Relaxed point defects in Zn3P2O8 (P21/c)

Each is one defect in a periodic cell, named by the atoms that it adds and removes. Nearby atoms may have rearranged, and its site needn't be the most stable one. Unless it was free, the lattice is the bulk crystal's, which may come from another functional.

O in place of one Zn atom (O65P16Zn23, charge +2), loosely relaxed in r2SCAN:
104
Lattice="-4.8675 0 -8.0273 8.2706 -9.1374 0.0032 -8.2706 -9.1374 -0.0032" pbc="T T T"
Zn -9.564 -11.785 -7.811
Zn -1.487 -11.619 -7.835
Zn -2.585 -8.103 -7.703
Zn -10.836 -8.049 -7.597
O -2.958 -10.027 -7.466
O -5.423 -10.753 -7.417
O -1.904 -15.34 -7.283
O -1.886 -6.27 -7.317
O -5.665 -1.767 -7.311
O -3.863 -13.827 -7.187
O -11.685 -9.744 -7.243
O -3.903 -4.825 -7.198
O -0.264 -10.179 -7.117
Zn -5.483 -3.696 -7.057
Zn -5.426 -12.672 -6.995
O -8.655 -10.202 -7.02
O 1.101 -6.256 -6.754
P -4.234 -10.168 -6.591
O -7.32 -6.695 -6.567
P -2.552 -14.21 -6.47
P -2.582 -5.171 -6.49
P -4.635 -1.006 -6.469
O -1.618 -12.981 -6.418
O -1.69 -3.918 -6.395
O 3.009 -8.65 -6.155
O -4.52 -8.758 -6.097
O -6.852 -4.257 -5.888
O -6.891 -13.094 -5.845
P -0.464 -9.722 -5.68
P -8.918 -9.7 -5.576
O -9.797 -8.442 -5.623
O -1.128 -8.374 -5.601
O -4.003 -11.206 -5.501
P 1.216 -5.456 -5.466
O 1.795 -8.437 -5.401
P -7.142 -5.686 -5.438
O -4.392 -1.766 -5.212
Zn -6.01 -8.199 -5.075
O -2.862 -5.707 -5.073
O -2.855 -14.69 -5.037
O 1.081 -9.649 -5.028
O -7.574 -9.379 -4.884
O -9.578 -10.825 -4.757
O -1.037 -10.781 -4.782
O 2.409 -5.986 -4.709
O -0.153 -14.691 -4.59
O -5.966 -6.292 -4.619
O -0.087 -5.48 -4.639
Zn -0.519 -12.712 -4.505
Zn -0.536 -3.538 -4.447
Zn -1.681 -16.143 -4.256
Zn -1.534 -6.972 -4.271
Zn -3.194 -2.127 -3.753
Zn -3.307 -11.288 -3.718
Zn -4.326 -14.694 -3.571
Zn -4.301 -5.685 -3.586
O -4.694 -3.72 -3.468
O 1.111 -12.107 -3.415
O 4.636 -7.484 -3.355
O -4.744 -12.685 -3.319
O -7.222 -12.033 -3.261
O -3.598 -7.535 -3.289
O -5.607 -8.993 -3.171
O -1.959 -12.605 -3.001
Zn -7.201 -10.103 -2.986
O 2.67 -8.98 -3.038
O -2.002 -3.562 -3.007
Zn 1.319 -10.26 -2.716
P 2.297 -12.732 -2.627
O -0.795 -16.262 -2.549
P -6.024 -12.639 -2.467
P -4.284 -8.626 -2.465
P 4.018 -8.583 -2.483
O -0.746 -7.017 -2.527
O -3.39 -9.877 -2.36
O 4.972 -9.804 -2.399
O 2.012 -14.132 -2.116
O 2.005 -4.966 -2.099
O -0.264 -9.503 -2.023
O -8.566 -9.531 -1.801
O -3.158 -14.387 -1.678
P -2.238 -13.153 -1.588
O -3.209 -5.32 -1.638
P -2.313 -4.074 -1.586
O 2.466 -11.665 -1.517
P -0.546 -8.111 -1.48
P -0.574 -17.215 -1.391
O -5.885 -11.702 -1.269
O 3.786 -8.029 -1.051
Zn 0.532 -5.629 -1.127
Zn 0.601 -14.685 -0.993
O -4.582 -8.093 -1.041
O -0.926 -13.493 -0.869
O -0.989 -4.424 -0.873
O -2.979 -2.946 -0.785
O -2.899 -12.05 -0.732
O 0.615 -16.585 -0.612
Zn 6.037 -10.192 -0.612
O -1.813 -8.249 -0.612
O 0.639 -7.534 -0.65
O 6.438 -8.191 -0.503
Zn -2.248 -10.158 -0.441
Zn -3.297 -6.737 -0.266
Zn 4.934 -6.649 -0.26

O in place of one Zn atom (O65P16Zn23, charge -2), loosely relaxed in r2SCAN:
104
Lattice="-4.8675 0 -8.0273 8.2706 -9.1374 0.0032 -8.2706 -9.1374 -0.0032" pbc="T T T"
Zn -1.553 -11.576 -7.757
Zn -9.859 -11.548 -7.756
Zn -2.606 -8.143 -7.58
O -5.543 -1.767 -7.472
O -5.529 -10.806 -7.411
O -11.388 -10.087 -7.424
O -3.081 -10.095 -7.434
Zn -10.955 -8.042 -7.374
O -1.879 -15.309 -7.303
O -1.963 -6.235 -7.308
O -3.883 -13.855 -7.158
O -3.954 -4.791 -7.202
Zn -5.507 -3.647 -7.051
O -8.581 -10.21 -6.983
O -0.353 -10.19 -6.993
Zn -5.482 -12.721 -6.916
O 0.933 -6.473 -6.687
P -4.359 -10.19 -6.59
O -7.307 -6.587 -6.604
P -4.42 -1.105 -6.624
P -2.556 -14.224 -6.459
P -2.626 -5.129 -6.495
O -1.655 -12.978 -6.384
O -1.752 -3.862 -6.424
O 3.214 -8.837 -6.317
O -4.649 -8.761 -6.152
O -6.976 -13.238 -5.889
O -6.848 -4.181 -5.857
O -3.86 -17.27 -5.784
O -1.631 -8.458 -5.663
P -0.657 -9.666 -5.556
O -9.545 -8.395 -5.563
P -8.789 -9.717 -5.532
P 1.138 -5.605 -5.48
O -4.204 -11.187 -5.445
P -7.152 -5.619 -5.442
O -4.212 -1.99 -5.417
O -2.912 -5.633 -5.063
O -2.831 -14.716 -5.026
Zn -6.005 -8.158 -4.989
O -7.416 -9.507 -4.868
O 0.606 -9.235 -4.879
O -1.345 -10.814 -4.776
O -9.515 -10.816 -4.741
O 2.298 -6.09 -4.667
O -0.151 -14.635 -4.59
O -5.968 -6.243 -4.634
O -0.178 -5.525 -4.631
Zn -0.519 -3.562 -4.53
Zn -0.549 -12.661 -4.442
Zn -1.55 -6.996 -4.332
Zn -1.721 -16.182 -4.191
Zn -3.227 -11.28 -3.778
Zn -3.262 -2.1 -3.751
Zn -4.392 -14.837 -3.688
Zn -4.324 -5.587 -3.562
O -4.719 -12.813 -3.416
O 1.071 -11.978 -3.388
O -4.764 -3.638 -3.429
O -7.201 -12.122 -3.342
O -3.643 -7.463 -3.255
Zn 1.156 -9.997 -3.191
O -5.6 -8.954 -3.135
O 2.747 -8.994 -3.118
O 4.728 -7.435 -3.131
O -2.028 -3.532 -2.993
O -1.974 -12.63 -2.946
Zn -7.075 -10.213 -2.911
O -0.698 -16.217 -2.562
P -5.985 -12.701 -2.557
P 2.222 -12.64 -2.575
O -0.787 -7.084 -2.548
O -3.368 -9.835 -2.404
O 4.978 -9.832 -2.365
P -4.277 -8.589 -2.434
P 4.015 -8.61 -2.435
O 1.876 -14.075 -2.183
O 2.012 -4.966 -2.037
O -8.486 -9.512 -1.894
O -0.248 -9.532 -1.94
O -3.197 -14.385 -1.613
O -3.256 -5.273 -1.63
P -2.335 -4.037 -1.57
P -2.303 -13.151 -1.528
O -5.804 -11.637 -1.469
P -0.563 -8.129 -1.46
P -0.527 -17.23 -1.436
O 2.446 -11.709 -1.408
Zn 0.531 -5.624 -1.088
Zn 0.542 -14.701 -0.996
O -4.577 -8.12 -0.996
O 3.728 -8.136 -0.974
O -1.015 -4.442 -0.878
O -0.984 -13.492 -0.802
O -2.985 -12.031 -0.729
O -2.963 -2.93 -0.722
O 0.64 -16.609 -0.619
O -1.831 -8.249 -0.586
O 6.451 -8.217 -0.613
O 0.618 -7.519 -0.638
Zn -2.282 -10.181 -0.455
Zn 5.951 -10.131 -0.425
Zn -3.364 -6.72 -0.255
Zn 4.941 -6.711 -0.304

O in place of one Zn atom (O65P16Zn23, charge -4), loosely relaxed in r2SCAN:
104
Lattice="-4.8675 0 -8.0273 8.2706 -9.1374 0.0032 -8.2706 -9.1374 -0.0032" pbc="T T T"
O -4.881 -1.795 -7.98
Zn -1.442 -11.55 -7.765
Zn 1.439 -10.206 -7.752
Zn -9.798 -11.478 -7.748
Zn -2.645 -8.182 -7.708
O -5.54 -10.837 -7.372
O -3.111 -10.11 -7.425
O -11.032 -10.032 -7.394
O -1.96 -15.39 -7.266
Zn -11.05 -8.091 -7.336
O -1.925 -6.326 -7.298
O -3.913 -13.877 -7.152
O -3.895 -4.825 -7.199
O -8.423 -10.108 -6.969
Zn -5.483 -12.721 -6.925
O -0.437 -10.091 -6.861
Zn -5.314 -3.441 -6.861
O 0.997 -6.486 -6.727
P -4.384 -10.169 -6.576
O -1.596 -3.951 -6.551
P -4.236 -1.132 -6.649
P -2.577 -14.237 -6.465
O -7.439 -6.622 -6.451
P -2.551 -5.155 -6.531
O -1.656 -13.016 -6.439
O 3.949 -8.796 -6.183
O -4.726 -8.733 -6.218
O 2.33 -10.572 -6
O -6.927 -13.274 -5.859
O -6.804 -4.2 -5.922
O -3.767 -2.3 -5.683
O -1.955 -8.494 -5.59
P -8.734 -9.704 -5.52
P -0.871 -9.585 -5.456
P 1.167 -5.647 -5.491
O -4.222 -11.102 -5.381
O -9.612 -8.443 -5.448
P -7.15 -5.572 -5.391
O -2.837 -5.575 -5.064
O -2.848 -14.727 -5.027
Zn -6.027 -8.108 -5.005
O -9.407 -10.881 -4.791
O -7.4 -9.442 -4.802
O -1.415 -10.824 -4.704
O 0.26 -8.927 -4.717
O 2.324 -6.162 -4.688
O -0.152 -5.571 -4.661
O -5.948 -6.201 -4.606
Zn -0.467 -3.591 -4.571
O -0.114 -14.514 -4.482
Zn -0.497 -12.565 -4.283
Zn 1.815 -9.993 -4.295
Zn -1.566 -7.023 -4.3
Zn -1.721 -16.168 -4.152
Zn -3.16 -2.155 -3.876
Zn -4.413 -14.815 -3.655
Zn -3.257 -11.239 -3.715
Zn -4.275 -5.522 -3.576
O -4.731 -12.841 -3.456
O -4.768 -3.617 -3.456
O -7.2 -12.106 -3.358
O 1.155 -11.819 -3.433
O -3.624 -7.381 -3.249
O 4.622 -7.435 -3.24
O -5.575 -8.896 -3.148
O 2.537 -8.878 -2.983
O -2.021 -12.65 -2.917
O -2.007 -3.507 -2.901
Zn -7.014 -10.199 -2.805
P -5.987 -12.684 -2.576
P 2.227 -12.555 -2.586
O 4.843 -9.838 -2.645
P 3.942 -8.623 -2.508
O -0.805 -7.015 -2.53
O -0.972 -16.029 -2.378
O -3.362 -9.754 -2.389
P -4.272 -8.507 -2.427
O 1.776 -13.971 -2.222
O -8.546 -9.317 -2.223
O 1.988 -4.932 -2.025
O -0.489 -9.523 -1.836
P -0.605 -17.207 -1.451
O -3.268 -14.358 -1.544
P -2.351 -13.138 -1.486
O -5.734 -11.586 -1.547
O -3.325 -5.125 -1.491
P -2.319 -3.941 -1.451
O 2.522 -11.71 -1.385
P -0.621 -8.082 -1.443
Zn 0.485 -5.581 -1.053
Zn 0.492 -14.698 -1.048
O 3.786 -8.182 -1.01
O -4.586 -8.013 -1.019
O -1.029 -13.488 -0.772
O -1.034 -4.419 -0.763
O 0.617 -16.609 -0.684
O -2.992 -11.978 -0.721
O 0.623 -7.5 -0.677
O -2.885 -2.779 -0.615
Zn -2.163 -10.098 -0.545
O 6.488 -8.381 -0.518
O -1.87 -8.042 -0.515
Zn 4.922 -6.764 -0.296
Zn -3.361 -6.654 -0.2

O in place of one Zn atom (O65P16Zn23, charge +1, atomic moments summing to 0.9 μB), loosely relaxed in r2SCAN:
104
Lattice="-4.8675 0 -8.0273 8.2706 -9.1374 0.0032 -8.2706 -9.1374 -0.0032" pbc="T T T"
Zn -9.559 -11.791 -7.813
Zn -1.492 -11.621 -7.826
Zn -2.575 -8.096 -7.719
Zn -10.837 -8.055 -7.591
O -2.966 -10.016 -7.451
O -5.428 -10.74 -7.42
O -1.901 -15.342 -7.28
O -1.884 -6.267 -7.305
O -5.663 -1.759 -7.324
O -3.859 -13.83 -7.185
O -11.664 -9.76 -7.241
O -3.903 -4.819 -7.189
O -0.265 -10.173 -7.129
Zn -5.483 -3.688 -7.06
Zn -5.399 -12.654 -6.994
O -8.658 -10.2 -7.015
O 1.105 -6.227 -6.774
P -4.244 -10.151 -6.586
O -7.322 -6.698 -6.565
P -2.55 -14.215 -6.463
P -2.581 -5.17 -6.485
P -4.623 -1.018 -6.477
O -1.622 -12.982 -6.409
O -1.691 -3.913 -6.387
O -4.54 -8.745 -6.09
O 3.013 -8.673 -6.139
O -6.884 -13.077 -5.86
O -6.856 -4.255 -5.906
P -0.453 -9.725 -5.69
P -8.922 -9.701 -5.568
O -9.797 -8.441 -5.614
O -1.11 -8.37 -5.602
O -4.026 -11.197 -5.496
O 1.767 -8.433 -5.471
P 1.225 -5.436 -5.482
P -7.146 -5.68 -5.442
O -4.39 -1.791 -5.228
O 1.091 -9.645 -5.054
Zn -6.025 -8.185 -5.061
O -2.856 -5.696 -5.06
O -2.852 -14.694 -5.032
O -7.576 -9.386 -4.878
O -9.586 -10.826 -4.752
O -1.028 -10.78 -4.79
O 2.434 -5.969 -4.752
O -0.152 -14.683 -4.59
O -5.964 -6.279 -4.624
O -0.069 -5.471 -4.647
Zn -0.511 -12.707 -4.498
Zn -0.547 -3.535 -4.443
Zn -1.513 -6.961 -4.28
Zn -1.683 -16.148 -4.229
Zn -3.329 -11.294 -3.717
Zn -3.224 -2.137 -3.74
Zn -4.325 -14.72 -3.568
Zn -4.311 -5.682 -3.573
O -4.702 -3.715 -3.454
O 1.104 -12.11 -3.403
O -4.752 -12.707 -3.331
O -7.228 -12.048 -3.261
O -3.607 -7.534 -3.283
O 4.648 -7.478 -3.332
O -5.612 -8.996 -3.166
O 2.675 -9.003 -3.052
O -1.962 -12.591 -2.997
Zn -7.199 -10.116 -2.982
O -2.007 -3.571 -3.008
Zn 1.312 -10.254 -2.709
O -0.746 -16.263 -2.554
P 2.287 -12.735 -2.612
P -6.029 -12.65 -2.467
P -4.291 -8.625 -2.461
P 4.006 -8.588 -2.488
O -0.74 -7.019 -2.535
O -3.399 -9.88 -2.357
O 4.971 -9.807 -2.401
O 2.007 -14.143 -2.115
O 1.998 -4.974 -2.096
O -0.281 -9.506 -2.025
O -8.55 -9.535 -1.794
O -3.148 -14.384 -1.676
P -2.235 -13.148 -1.586
O -3.209 -5.322 -1.635
P -2.316 -4.075 -1.582
O 2.456 -11.685 -1.492
P -0.553 -8.111 -1.485
P -0.561 -17.216 -1.39
O -5.872 -11.702 -1.28
Zn 0.532 -5.632 -1.112
Zn 0.597 -14.699 -0.992
O -4.584 -8.1 -1.033
O 3.779 -8.04 -1.05
O -0.918 -13.48 -0.869
O -0.988 -4.424 -0.875
O -2.974 -2.946 -0.782
O -2.898 -12.048 -0.725
O 0.62 -16.594 -0.588
Zn 6.027 -10.179 -0.626
O -1.825 -8.238 -0.621
O 0.63 -7.538 -0.649
O 6.442 -8.187 -0.523
Zn -2.252 -10.15 -0.444
Zn -3.308 -6.729 -0.255
Zn 4.965 -6.678 -0.291

O in place of one Zn atom (O65P16Zn23, charge -1, atomic moments summing to 0.9 μB), loosely relaxed in r2SCAN:
104
Lattice="-4.8675 0 -8.0273 8.2706 -9.1374 0.0032 -8.2706 -9.1374 -0.0032" pbc="T T T"
Zn -9.654 -11.705 -7.808
Zn -1.617 -11.562 -7.727
Zn -2.581 -8.155 -7.588
Zn -10.845 -8.058 -7.55
O -5.553 -10.81 -7.413
O -3.102 -10.091 -7.447
O -11.449 -9.939 -7.379
O -1.901 -15.329 -7.295
O -1.946 -6.236 -7.31
O -5.563 -1.727 -7.348
O -3.887 -13.848 -7.161
O -3.944 -4.786 -7.194
Zn -5.526 -3.67 -7.092
O -8.616 -10.201 -7.004
O -0.366 -10.204 -7.01
Zn -5.494 -12.726 -6.912
O 1.021 -6.463 -6.68
P -4.378 -10.193 -6.596
O -7.342 -6.622 -6.565
P -4.411 -1.094 -6.567
P -2.568 -14.228 -6.456
P -2.621 -5.141 -6.486
O -1.656 -12.993 -6.382
O -1.743 -3.874 -6.401
O -4.669 -8.768 -6.151
O -4.214 -16.908 -6.073
O 3.172 -8.778 -6.104
O -6.994 -13.215 -5.876
O -6.853 -4.198 -5.875
O -1.605 -8.467 -5.673
P -8.873 -9.717 -5.556
P -0.642 -9.682 -5.567
O -9.743 -8.451 -5.6
O -4.204 -11.199 -5.463
P 1.158 -5.589 -5.459
P -7.16 -5.625 -5.428
O -4.185 -1.89 -5.332
O -2.912 -5.656 -5.062
O -2.858 -14.728 -5.03
Zn -6.031 -8.146 -5.014
O -7.528 -9.402 -4.871
O 0.639 -9.277 -4.905
O -1.338 -10.821 -4.777
O -9.53 -10.838 -4.741
O -0.157 -14.633 -4.57
O -5.973 -6.242 -4.626
O 2.32 -6.029 -4.619
O -0.178 -5.542 -4.647
Zn -0.495 -3.569 -4.523
Zn -0.528 -12.652 -4.445
Zn -1.55 -7.011 -4.327
Zn -1.7 -16.157 -4.221
Zn -3.217 -11.277 -3.797
Zn -3.214 -2.135 -3.685
Zn -4.388 -14.784 -3.596
Zn -4.32 -5.6 -3.568
O 1.09 -11.995 -3.387
O -4.74 -3.649 -3.437
O -4.702 -12.739 -3.349
O -7.193 -12.101 -3.307
O -3.633 -7.483 -3.275
O 4.687 -7.489 -3.254
Zn 1.126 -10.016 -3.184
O -5.603 -8.97 -3.156
O 2.74 -9.054 -3.088
O -1.96 -12.642 -2.958
Zn -7.117 -10.187 -2.974
O -1.996 -3.569 -3.002
O -0.727 -16.289 -2.584
P 2.249 -12.647 -2.576
O -0.768 -7.083 -2.551
P -5.98 -12.66 -2.503
P -4.278 -8.601 -2.459
P 4.015 -8.621 -2.45
O -3.376 -9.85 -2.395
O 5.003 -9.826 -2.35
O 1.91 -14.083 -2.177
O 2.047 -4.947 -2.021
O -0.278 -9.543 -1.939
O -8.48 -9.556 -1.847
O -3.185 -14.418 -1.645
P -2.283 -13.182 -1.552
O -3.23 -5.289 -1.627
P -2.305 -4.057 -1.574
P -0.556 -8.128 -1.462
P -0.528 -17.26 -1.436
O 2.481 -11.712 -1.415
O -5.839 -11.636 -1.37
Zn 0.576 -5.643 -1.088
Zn 0.573 -14.69 -0.989
O -4.569 -8.104 -1.021
O 3.756 -8.1 -1.004
O -0.983 -4.465 -0.885
O -0.981 -13.526 -0.809
O -2.961 -12.062 -0.736
O -2.916 -2.939 -0.731
O 0.654 -16.611 -0.648
O -1.828 -8.228 -0.585
O 6.488 -8.239 -0.557
O 0.636 -7.537 -0.642
Zn -2.264 -10.171 -0.496
Zn 5.925 -10.145 -0.446
Zn -3.309 -6.717 -0.263
Zn 4.953 -6.702 -0.257

O in place of one Zn atom (O65P16Zn23, charge -3, atomic moments summing to 0.9 μB), loosely relaxed in r2SCAN:
104
Lattice="-4.8675 0 -8.0273 8.2706 -9.1374 0.0032 -8.2706 -9.1374 -0.0032" pbc="T T T"
Zn -9.816 -11.505 -7.759
Zn -1.491 -11.54 -7.758
Zn 1.356 -10.154 -7.796
O -5.049 -1.834 -7.819
Zn -2.638 -8.192 -7.705
Zn -10.931 -8.12 -7.477
O -5.553 -10.842 -7.378
O -11.192 -10.063 -7.419
O -3.116 -10.131 -7.416
O -1.941 -15.386 -7.274
O -1.851 -6.337 -7.288
O -3.853 -4.904 -7.257
O -3.908 -13.888 -7.139
O -8.505 -10.124 -7.015
Zn -5.248 -3.596 -6.984
Zn -5.48 -12.727 -6.917
O -0.419 -10.123 -6.824
O 1.059 -6.487 -6.725
P -4.398 -10.179 -6.575
P -4.337 -1.099 -6.559
P -2.565 -14.243 -6.461
O -7.369 -6.547 -6.49
P -2.527 -5.188 -6.539
O -1.633 -3.933 -6.524
O -1.657 -13.011 -6.442
O -4.732 -8.741 -6.224
O 4.152 -8.745 -6.091
O 2.366 -10 -5.954
O -6.723 -4.129 -5.911
O -6.93 -13.269 -5.845
P -8.763 -9.707 -5.558
O -1.981 -8.506 -5.611
O -3.944 -2.262 -5.596
O -9.623 -8.435 -5.504
P 1.194 -5.649 -5.484
O -4.25 -11.114 -5.38
P -0.903 -9.594 -5.44
P -7.103 -5.512 -5.406
O -2.83 -5.611 -5.079
O -2.831 -14.734 -5.022
Zn -6.037 -8.07 -5.048
O -7.413 -9.436 -4.873
O -9.436 -10.872 -4.809
O -1.445 -10.829 -4.69
O 0.195 -8.909 -4.672
O 2.349 -6.149 -4.669
O -0.138 -5.587 -4.667
O -5.924 -6.173 -4.61
Zn -0.465 -3.594 -4.586
O -0.08 -14.466 -4.524
Zn -0.533 -12.57 -4.273
Zn -1.523 -7.039 -4.312
Zn -1.737 -16.191 -4.165
Zn 1.697 -9.983 -4.132
Zn -3.178 -2.166 -3.833
Zn -3.283 -11.257 -3.71
Zn -4.394 -14.801 -3.627
Zn -4.243 -5.53 -3.581
O 1.175 -11.804 -3.471
O -4.726 -12.817 -3.421
O -7.2 -12.112 -3.36
O -4.756 -3.638 -3.428
O -5.592 -8.868 -3.17
O -3.609 -7.389 -3.215
O 4.651 -7.428 -3.205
Zn -7.015 -10.196 -2.951
O -2.018 -12.65 -2.905
O 2.554 -8.832 -2.948
O -2.004 -3.51 -2.915
P -5.996 -12.684 -2.559
P 2.23 -12.55 -2.586
O 4.852 -9.834 -2.624
O -0.863 -16.098 -2.455
P 3.962 -8.612 -2.474
O -0.797 -7.013 -2.513
O -3.406 -9.779 -2.377
P -4.288 -8.516 -2.432
O 1.735 -13.941 -2.215
O -8.487 -9.401 -2.132
O 1.992 -4.944 -2.036
O -0.502 -9.541 -1.873
O -3.253 -14.384 -1.559
P -0.562 -17.235 -1.465
P -2.348 -13.156 -1.481
O -5.779 -11.6 -1.507
O -3.307 -5.134 -1.499
P -2.312 -3.945 -1.464
O 2.518 -11.676 -1.405
P -0.624 -8.11 -1.443
Zn 0.462 -5.654 -1.173
Zn 0.501 -14.704 -1.011
O 3.815 -8.201 -0.968
O -4.606 -8.033 -1.009
O -1.032 -13.506 -0.762
O -1.007 -4.427 -0.803
O 0.629 -16.624 -0.655
O -3.005 -12.007 -0.713
O 0.624 -7.549 -0.672
Zn -2.169 -10.139 -0.565
O 6.495 -8.355 -0.56
O -2.876 -2.787 -0.622
O -1.878 -8.087 -0.521
Zn 4.941 -6.757 -0.272
Zn -3.336 -6.655 -0.212

O in place of one P atom (O65P15Zn24, charge +1, atomic moments summing to 1.8 μB), loosely relaxed in r2SCAN:
104
Lattice="-4.8675 0 -8.0273 8.2706 -9.1374 0.0032 -8.2706 -9.1374 -0.0032" pbc="T T T"
Zn -1.523 -11.592 -7.775
Zn -9.689 -11.555 -7.743
O -11.261 -10.21 -7.604
Zn -2.586 -8.182 -7.583
Zn -10.923 -8.125 -7.532
O -1.881 -6.269 -7.355
O -5.469 -1.739 -7.442
O -5.463 -10.844 -7.302
O -3.006 -10.133 -7.331
O -3.845 -4.755 -7.294
O -1.957 -15.373 -7.196
O -3.914 -13.866 -7.212
Zn -5.508 -12.761 -7.08
O -0.266 -10.172 -7.01
O -8.518 -10.148 -6.965
Zn -5.453 -3.653 -6.997
P -4.241 -1.165 -6.679
O 1.043 -6.607 -6.593
P -2.548 -5.141 -6.554
P -4.289 -10.223 -6.48
O -7.345 -6.651 -6.536
O -1.617 -3.906 -6.484
P -2.626 -14.22 -6.443
O -1.701 -12.985 -6.374
O 3.794 -8.852 -6.232
O -4.589 -8.774 -6.112
O -6.866 -4.204 -5.873
O -6.808 -13.325 -5.842
P -0.535 -9.641 -5.593
O -9.815 -8.449 -5.631
O -1.476 -8.424 -5.645
P -8.879 -9.669 -5.539
O -4.026 -2.15 -5.546
P -7.166 -5.631 -5.421
P 1.165 -5.623 -5.432
O -4.114 -11.162 -5.288
Zn 2.383 -8.151 -5.158
O -2.877 -5.613 -5.124
O -2.971 -14.675 -4.997
Zn -6.003 -8.13 -5.048
O 0.785 -9.261 -4.903
O -9.546 -10.82 -4.779
O -7.579 -9.284 -4.806
O -1.163 -10.763 -4.737
O -0.183 -14.636 -4.579
O -5.984 -6.229 -4.6
O 2.344 -6.247 -4.592
O -0.145 -5.541 -4.629
Zn -0.528 -12.674 -4.492
Zn -0.654 -3.6 -4.53
Zn -1.675 -16.123 -4.269
Zn -1.651 -6.999 -4.265
Zn -2.953 -10.985 -3.769
Zn -3.248 -2.172 -3.77
Zn -4.339 -5.567 -3.574
Zn -4.381 -14.776 -3.489
O -7.314 -12.021 -3.471
O 1.066 -12.017 -3.389
O -4.751 -3.617 -3.449
O 2.741 -8.992 -3.251
O 4.695 -7.49 -3.291
O -3.617 -7.417 -3.292
O -5.536 -8.974 -3.164
O -2.033 -12.607 -2.977
Zn -7.095 -10.135 -3.01
Zn 1.146 -10.095 -3.017
O -2.009 -3.584 -2.948
O -4.742 -12.098 -2.721
O -0.733 -16.26 -2.582
P 2.249 -12.624 -2.575
O -0.742 -7.125 -2.559
P 4.037 -8.631 -2.499
O 4.953 -9.865 -2.422
P -4.245 -8.533 -2.446
O 1.635 -4.797 -2.395
O -3.254 -9.71 -2.337
O 1.018 -3.554 -2.222
O 1.951 -14.047 -2.126
O -0.279 -9.567 -1.879
O -8.492 -9.547 -1.866
O -3.374 -14.332 -1.701
O -5.36 -11.512 -1.748
P -2.356 -13.154 -1.575
O -3.32 -5.275 -1.603
O 2.456 -11.61 -1.461
P -2.353 -4.079 -1.522
P -0.542 -17.252 -1.447
P -0.544 -8.131 -1.432
Zn 0.564 -14.729 -1.063
O 3.709 -8.12 -1.078
Zn 0.511 -5.654 -1.057
O -4.588 -8.038 -1.025
O -1.084 -13.659 -0.869
O -1.091 -4.539 -0.769
O -2.916 -12.036 -0.674
O 0.687 -7.547 -0.663
O -2.97 -2.924 -0.721
O 0.629 -16.626 -0.625
O 6.441 -8.233 -0.597
Zn 6.044 -10.201 -0.489
O -1.783 -8.199 -0.526
Zn -2.187 -10.137 -0.382
Zn 4.951 -6.729 -0.257
Zn -3.363 -6.681 -0.208

O in place of one P atom (O65P15Zn24, charge -1, atomic moments summing to 1.8 μB), loosely relaxed in r2SCAN:
104
Lattice="-4.8675 0 -8.0273 8.2706 -9.1374 0.0032 -8.2706 -9.1374 -0.0032" pbc="T T T"
Zn -9.709 -11.562 -8.012
Zn -1.543 -11.547 -7.726
O -11.276 -10.138 -7.596
Zn -10.863 -8.122 -7.615
Zn -2.545 -8.144 -7.581
O -5.476 -1.67 -7.46
O -1.92 -6.242 -7.388
O -2.005 -15.328 -7.339
O -3.029 -10.056 -7.346
O -3.873 -4.726 -7.345
O -0.256 -10.126 -7.065
Zn -5.444 -3.58 -7.064
O -3.96 -13.787 -6.977
O -5.435 -10.89 -7.049
O -8.542 -10.222 -6.988
P -4.252 -1.104 -6.682
O 0.973 -6.677 -6.621
P -2.572 -5.104 -6.598
O -1.661 -3.857 -6.572
O -7.368 -6.566 -6.545
P -2.581 -14.226 -6.438
O -1.649 -13.004 -6.4
P -4.256 -10.097 -6.414
O 3.781 -8.802 -6.216
O -4.607 -8.641 -6.127
O -6.911 -13.379 -5.922
O -6.794 -4.141 -5.901
Zn -5.157 -12.581 -5.78
O -9.759 -8.466 -5.692
O -1.451 -8.43 -5.668
P -8.854 -9.721 -5.563
P -0.521 -9.665 -5.609
O -4.06 -2.108 -5.558
P 1.097 -5.676 -5.478
P -7.145 -5.539 -5.431
O -3.949 -10.925 -5.177
O -2.907 -5.55 -5.164
Zn 2.376 -8.139 -5.128
O -2.798 -14.791 -5.022
Zn -6.084 -8.114 -5.033
O 0.809 -9.261 -4.929
O -9.586 -10.828 -4.789
O -1.097 -10.784 -4.785
O -7.552 -9.376 -4.83
O -0.237 -5.591 -4.691
Zn -0.702 -3.617 -4.655
O -0.14 -14.535 -4.571
O 2.268 -6.273 -4.63
O -5.979 -6.187 -4.622
Zn -1.589 -16.175 -4.32
Zn -0.706 -12.639 -4.341
Zn -1.691 -7.04 -4.28
O -4.817 -12.952 -3.865
Zn -3.241 -2.162 -3.803
Zn -4.347 -5.524 -3.613
Zn -4.283 -14.718 -3.513
O -7.48 -12.021 -3.441
O -4.773 -3.6 -3.43
O 1.049 -12.046 -3.327
O 4.655 -7.457 -3.299
O -3.564 -7.33 -3.313
Zn -3.854 -11.403 -3.216
O 2.716 -8.992 -3.226
O -5.522 -8.82 -3.203
Zn 1.097 -10.117 -3.085
O -2.038 -3.603 -2.995
O -2.151 -12.617 -2.948
O -0.639 -16.35 -2.705
Zn -6.785 -10.251 -2.711
O -0.787 -7.246 -2.554
P 2.246 -12.616 -2.516
O 4.964 -9.831 -2.474
O -3.221 -9.668 -2.491
P 4.023 -8.613 -2.51
P -4.18 -8.492 -2.508
O 1.348 -4.871 -2.506
O 0.99 -3.594 -2.265
O 1.975 -14.028 -2.022
O -8.343 -9.552 -1.852
O -5.33 -11.285 -1.84
O -0.217 -9.65 -1.797
O -3.345 -14.352 -1.576
O -3.327 -5.244 -1.586
P -2.366 -4.047 -1.551
P -0.447 -17.253 -1.513
P -2.299 -13.193 -1.522
O 2.495 -11.583 -1.429
P -0.552 -8.217 -1.404
O 3.735 -8.134 -1.07
O -4.519 -8.01 -1.068
O -1.009 -13.69 -0.96
Zn 0.435 -5.708 -1.002
Zn 0.622 -14.611 -0.811
O -1.096 -4.501 -0.805
O -2.95 -2.874 -0.761
O 0.666 -16.569 -0.658
O -2.872 -12.047 -0.662
O 6.509 -8.221 -0.691
O 0.674 -7.571 -0.661
Zn 6.037 -10.146 -0.514
O -1.77 -8.308 -0.473
Zn 5.015 -6.729 -0.316
Zn -2.049 -10.29 -0.2
Zn -3.355 -6.667 -0.215
